Relaxed surfaces of TeBa2Si2 (Fd-3m)

Miller indices refer to the conventional cell with roughly a = 14.6 Å. A slab's termination, or an adsorbate's site, needn't be the most stable one. Unless it was free, the lattice is the bulk crystal's, which may come from another functional.

A (311) slab (48 Ba, 48 Si and 24 Te atoms), relaxed in r2SCAN with the first 42 atoms held:
120
Lattice="18.2835 0 0 6.0945 20.2132 0 0 0 29.3033" pbc="T T F"
Te 19.807 7.81 12.401
Te 22.854 17.916 12.401
Si 8.313 1.507 13.319
Si 10.665 9.309 13.319
Si 11.36 11.614 13.319
Si 13.713 19.415 13.319
Ba 3.168 4.776 13.393
Ba 4.571 9.429 13.393
Ba 6.215 14.882 13.393
Ba 7.618 19.536 13.393
Ba 13.954 9.574 13.482
Ba 17.001 19.681 13.482
Ba 12.31 4.558 13.749
Ba 15.357 14.664 13.749
Si 0.829 2.506 13.931
Si 3.876 12.613 13.931
Si 6.228 0.878 14.346
Si 9.276 10.985 14.346
Te 13.713 1.378 14.652
Te 6.095 6.431 14.652
Te 15.236 6.431 14.652
Te 16.76 11.485 14.652
Te 9.142 16.538 14.652
Te 18.284 16.538 14.652
Si 2.913 1.878 14.958
Si 5.961 11.984 14.958
Si 8.313 0.25 15.372
Si 11.36 10.356 15.372
Ba 18.163 8.305 15.554
Ba 21.21 18.412 15.554
Ba 16.519 3.288 15.821
Ba 19.566 13.395 15.821
Ba 7.618 3.434 15.91
Ba 9.021 8.087 15.91
Ba 10.665 13.54 15.91
Ba 12.068 18.194 15.91
Si 0.829 1.249 15.984
Si 1.524 3.554 15.984
Si 3.876 11.356 15.984
Si 4.571 13.661 15.984
Te 10.665 5.053 16.902
Te 13.713 15.16 16.902
Te 7.741 1.004 8.212
Si 20.033 12.838 8.393
Ba 15.637 18.442 8.379
Si 17.191 2.899 8.461
Si 18.906 14.937 8.473
Ba 13.715 7.267 8.69
Si 15.991 4.849 8.94
Si 13.953 15.717 8.94
Si 18.362 4.942 9.022
Ba 16.181 13.457 9.208
Si 21.14 14.886 9.155
Ba 2.823 6.771 9.356
Si 10.701 6.448 9.513
Ba 5.808 16.918 9.489
Ba 1.584 2.134 10.076
Ba 9.88 2.479 10.208
Te 5.771 9.087 10.23
Te 8.699 18.929 10.191
Te 18.156 20.006 10.206
Te 4.51 4.037 10.341
Te 15.619 9.872 10.275
Ba 4.378 12.376 10.283
Te 7.519 14.031 10.321
Si 12.249 4.8 10.432
Ba 14.515 2.168 10.616
Si 19.517 13.782 10.558
Si 13.403 17.272 10.707
Ba 5.839 0.326 10.831
Si 17.208 3.76 10.754
Si 15.515 16.245 10.811
Si 13.556 14.876 11.113
Ba 8.786 10.874 11.158
Ba 10.407 16.021 11.218
Ba 19.343 16.869 11.242
Ba 7.139 6.092 11.256
Ba 16.629 6.701 11.53
Si 12.096 7.01 11.457
Si 10.281 5.533 11.639
Ba 18.518 10.944 11.654
Ba 15.002 12.026 17.649
Si 23.239 17.436 17.664
Si 21.424 15.959 17.846
Ba 16.891 16.268 17.773
Ba 8.097 16.878 18.048
Ba 14.177 6.101 18.062
Ba 4.829 6.949 18.086
Ba 6.45 12.095 18.145
Si 19.964 8.094 18.191
Ba 3.303 2.431 18.472
Si 18.005 6.724 18.493
Si 16.312 19.21 18.549
Si 1.833 5.697 18.596
Ba 12.91 0.588 18.687
Si 14.003 9.188 18.745
Si 21.271 18.17 18.871
Te 7.717 8.939 18.983
Ba 10.859 10.594 19.02
Te 17.901 13.098 19.028
Te 10.726 18.932 18.963
Ba 17.546 0.277 19.095
Te 15.363 2.963 19.097
Te 6.537 4.04 19.112
Te 9.466 13.883 19.074
Ba 7.558 0.623 19.227
Ba 9.428 6.051 19.814
Si 22.819 16.522 19.79
Ba 12.413 16.198 19.948
Si 12.38 8.083 20.148
Ba 17.339 9.513 20.095
Si 15.158 18.028 20.281
Si 19.566 7.252 20.363
Si 17.529 18.12 20.363
Ba 19.805 15.702 20.613
Si 14.614 8.032 20.83
Si 16.329 20.071 20.843
Ba 17.883 4.528 20.924
Si 13.487 10.131 20.91
Te 1.401 1.752 21.091

A (311) slab (24 Ba, 24 Si and 12 Te atoms), relaxed in r2SCAN with the first 20 atoms held:
60
Lattice="10.556 0 0 -5.278 17.5051 0 0 0 28.3852" pbc="T T F"
Si 1.435 15.481 12.401
Si 3.843 15.481 12.401
Ba -0.209 9.611 12.475
Ba 5.487 9.611 12.475
Ba 7.917 1.048 12.564
Ba 2.639 0.922 12.831
Si 2.639 8.027 13.013
Si 2.639 13.666 13.428
Te 0 3.183 13.734
Te 5.278 3.183 13.734
Te -2.639 11.935 13.734
Si 2.639 10.204 14.04
Si 2.639 15.844 14.454
Ba 7.917 5.444 14.636
Ba 2.639 5.318 14.903
Ba -0.209 14.259 14.992
Ba 5.487 14.259 14.992
Si 1.435 8.39 15.066
Si 3.843 8.39 15.066
Te -2.639 16.709 15.984
Si 2.477 6.083 7.085
Ba 9.402 1.446 7.514
Si 0.852 4.401 7.537
Si -3.758 17.31 7.842
Ba 3.295 2.35 8.331
Si 0.404 6.589 8.263
Ba -2.164 8.854 8.545
Ba 2.603 8.722 9.192
Te 5.489 10.901 9.283
Si 5.376 16.108 9.337
Te 6.819 2.73 9.42
Si 2.141 5.356 9.382
Te 0.079 11.244 9.411
Si 0.694 0.846 9.968
Si -2.893 16.684 9.958
Ba 2.962 13.467 10.124
Ba -0.678 4.35 10.537
Ba -2.771 13.386 10.454
Ba 5.061 5.196 11.017
Te 7.835 7.198 11.471
Si 7.056 7.77 16.561
Ba 0.75 1.906 16.952
Si -1.251 7.159 17.038
Ba -2.653 10.743 17.304
Ba 2.221 10.736 17.437
Si 8.481 0.774 17.649
Si 7.45 5.757 17.788
Ba 6.069 2.748 18.061
Te 5.129 12.824 18.067
Te 2.902 4.257 18.157
Te -0.322 13.178 18.192
Ba 2.538 15.253 18.343
Ba 4.539 7.215 18.607
Si 7.874 7.82 18.856
Ba -3.247 15.275 18.995
Si 9.991 0.021 19.372
Si 9.216 2.285 19.423
Ba 0.034 5.799 19.592
Te 1.88 8.641 19.917
Si 7.728 0.53 19.966

A (210) slab (32 Ba, 32 Si and 16 Te atoms), relaxed in r2SCAN with the first 30 atoms held:
80
Lattice="14.9284 0 0 -7.4642 16.6905 0 0 0 29.7671" pbc="T T F"
Si 1.015 6.369 12.761
Si 12.211 2.123 12.907
Ba 7.317 13.286 13.016
Ba 11.049 5.205 13.148
Te 7.464 5.007 13.214
Te 3.732 13.352 13.214
Ba 3.88 4.809 13.281
Ba 0.148 13.418 13.413
Si 2.717 7.891 13.522
Si -1.015 3.645 13.668
Si 13.913 1.362 14.43
Si -4.747 13.806 14.576
Ba 7.612 8.279 14.685
Ba 3.88 0.198 14.817
Te 7.464 0 14.884
Te -3.732 8.345 14.884
Ba 3.584 16.492 14.95
Ba -0.148 8.411 15.082
Si 12.211 2.884 15.191
Si -6.449 15.329 15.337
Si 8.479 13.045 16.099
Si 4.747 8.799 16.245
Ba 7.317 3.272 16.354
Ba 3.584 11.881 16.487
Te 3.732 3.338 16.553
Ba -3.584 11.485 16.619
Te 0 11.683 16.553
Ba 0.148 3.404 16.751
Si -4.747 14.568 16.86
Si 6.449 10.322 17.006
Si 9.513 2.292 7.501
Ba 11.312 4.741 7.514
Te -0.801 3.404 8.533
Si 7.542 3.168 8.554
Si 8.508 1.023 9.143
Ba 11.846 0.871 9.622
Si 9.575 3.131 9.827
Ba -0.307 6.477 9.842
Ba -4.272 15.648 9.881
Ba 7.857 6.129 10.043
Te 11.21 7.056 9.995
Te 7.335 15.54 10.293
Si -2.35 12.75 11.077
Si 2.697 7.186 11.208
Ba 0.418 1.992 11.372
Te 7.378 9.703 11.593
Te 3.778 1.836 11.697
Ba -4.121 9.921 11.71
Ba 4.034 10.218 11.743
Ba 7.215 1.826 11.793
Si -4.541 13.201 11.935
Si 1.02 8.69 11.999
Si -2.71 14.626 12.53
Si -2.86 12.424 13.435
Si 6.406 7.902 17.644
Ba 0.172 15.005 17.619
Ba 6.803 15.452 17.869
Te -0.156 6.619 18.097
Ba 11.327 6.945 18.135
Te 3.493 14.992 18.085
Ba 3.337 6.484 18.213
Si 4.866 9.467 18.602
Si 9.25 4.21 19.163
Si 6.508 0.754 19.344
Ba 3.18 1.415 19.471
Te -0.453 1.575 19.713
Ba 10.622 1.345 19.904
Te -3.685 10.516 19.929
Si -2.083 15.402 19.874
Ba 7.936 9.192 20.021
Ba -4.82 13.762 20.023
Ba -0.747 12.248 20.051
Si 11.272 4.742 20.394
Si 9.241 6.053 20.68
Ba -0.303 4.689 20.932
Si 0.078 15.868 20.886
Te 3.112 4.528 21.007
Ba 6.433 3.6 21.201
Si 5.614 0.33 21.618
Si 9.508 3.891 21.63

A (111) slab (32 Ba, 32 Si and 16 Te atoms), relaxed in r2SCAN with the first 46 atoms held:
80
Lattice="10.556 0 0 0 18.2835 0 0 0 33.0379" pbc="T T F"
Te 7.917 1.524 12.209
Te 0 6.095 12.209
Te 5.278 6.095 12.209
Te 2.639 10.665 12.209
Te 0 15.236 12.209
Te 5.278 15.236 12.209
Si 2.639 1.524 13.967
Si 7.917 10.665 13.967
Ba 2.639 7.618 14.108
Ba 7.917 16.76 14.108
Ba 5.487 3.168 14.279
Ba 10.347 3.168 14.279
Ba 7.917 7.377 14.279
Ba 0.209 12.31 14.279
Ba 5.069 12.31 14.279
Ba 2.639 16.519 14.279
Si 1.435 0.829 15.933
Si 3.843 0.829 15.933
Si 2.639 2.913 15.933
Si 6.713 9.97 15.933
Si 9.121 9.97 15.933
Si 7.917 12.055 15.933
Te 7.917 4.571 16.519
Te 2.639 13.713 16.519
Si 2.639 6.228 17.105
Si 1.435 8.313 17.105
Si 3.843 8.313 17.105
Si 7.917 15.37 17.105
Si 6.713 17.455 17.105
Si 9.121 17.455 17.105
Ba 7.917 1.765 18.759
Ba 5.487 5.974 18.759
Ba 10.347 5.974 18.759
Ba 2.639 10.907 18.759
Ba 0.209 15.116 18.759
Ba 5.069 15.116 18.759
Ba 2.639 1.524 18.929
Ba 7.917 10.665 18.929
Si 2.639 7.618 19.07
Si 7.917 16.76 19.07
Te 0 3.047 20.828
Te 5.278 3.047 20.828
Te 7.917 7.618 20.828
Te 0 12.189 20.828
Te 5.278 12.189 20.828
Te 2.639 16.76 20.828
Si 7.917 8.913 8.192
Si 1.486 1.301 8.264
Si 3.792 1.301 8.264
Te 2.639 6.852 8.316
Si 2.639 17.522 8.767
Si 6.75 10.882 8.857
Si 9.084 10.882 8.857
Ba 7.917 6.143 9.943
Ba 0.56 8.812 10.021
Ba 4.718 8.812 10.021
Ba 2.639 14.474 10.118
Ba 2.639 4.201 10.215
Ba 5.561 18.146 10.348
Ba 10.273 18.146 10.348
Si 2.639 0.961 10.443
Si 7.917 9.538 10.553
Ba 7.917 12.71 11.188
Ba 2.639 5.573 21.85
Si 2.639 8.746 22.485
Si 7.917 17.323 22.595
Ba 0.283 0.138 22.69
Ba 4.995 0.138 22.69
Ba 7.917 14.083 22.822
Ba 7.917 3.81 22.92
Ba 5.838 9.471 23.017
Ba 9.996 9.471 23.017
Ba 2.639 12.141 23.095
Si 1.472 7.402 24.181
Si 3.806 7.402 24.181
Si 7.917 0.761 24.271
Te 7.917 11.431 24.722
Si 2.639 9.371 24.846
Si 6.764 16.982 24.774
Si 9.07 16.982 24.774
